Relaxed point defects in Ta4C2N (R-3m)

Each is one defect in a periodic cell, named by the atoms that it adds and removes. Nearby atoms may have rearranged, and its site needn't be the most stable one. Unless it was free, the lattice is the bulk crystal's, which may come from another functional.

One Ta vacancy (C18N9Ta35), relaxed in r2SCAN:
62
Lattice="-1.5682 -0.9054 -10.0357 -7.841 0.9054 10.0357 10.9774 6.3378 -20.0715" pbc="T T T"
Ta 9.411 5.433 -26.359
Ta 6.23 3.597 -23.884
C 4.705 4.534 -22.65
C 7.836 4.524 -22.633
Ta 4.706 2.717 -21.458
Ta 6.322 5.424 -21.448
N 6.267 3.618 -20.084
Ta 7.877 4.548 -18.785
Ta 4.7 4.544 -18.714
C 4.697 2.712 -17.5
C 3.129 5.428 -17.498
C 6.281 5.435 -17.499
C 9.412 5.434 -17.504
Ta 3.138 3.628 -16.309
Ta 6.278 3.625 -16.336
Ta 4.707 6.33 -16.284
Ta 7.85 6.336 -16.314
Ta -0.004 1.81 -13.796
Ta 3.135 1.81 -13.799
Ta 4.741 4.502 -13.845
Ta 1.566 4.566 -13.772
C -0.005 -0.003 -12.617
C -1.562 2.713 -12.614
C 1.568 2.722 -12.615
C 4.696 2.711 -12.613
C 3.137 5.429 -12.594
Ta 1.567 0.905 -11.376
Ta 0.017 3.668 -11.412
Ta 3.116 3.671 -11.407
Ta 4.655 6.33 -11.408
N -1.489 -0.86 -9.979
N 0.016 1.802 -10.015
N 3.121 1.802 -10.011
N 1.569 4.436 -9.983
N 4.713 4.524 -10.05
Ta 0.018 0.01 -8.651
Ta -1.556 2.704 -8.678
Ta 1.565 2.701 -8.654
Ta 4.694 2.71 -8.677
Ta 3.104 5.452 -8.747
C -1.576 0.901 -7.462
C 0.007 3.627 -7.463
C 3.139 3.631 -7.465
C 1.57 0.906 -7.398
Ta -3.13 1.809 -6.273
Ta 3.145 1.816 -6.258
Ta 1.571 4.536 -6.279
Ta -0.006 1.817 -6.248
Ta -6.275 -0.003 -3.76
Ta -1.571 2.76 -3.81
Ta -3.104 -0.021 -3.736
Ta -0.04 -0.023 -3.728
C -4.7 0.902 -2.58
C -1.571 0.908 -2.558
Ta -3.104 1.769 -1.371
Ta -0.032 1.772 -1.372
N -6.273 0.018 0.021
N -1.567 2.725 -0.014
N -3.215 0.046 0.052
Ta -1.568 0.867 1.289
Ta -4.72 0.91 1.382
C -3.127 1.809 2.571
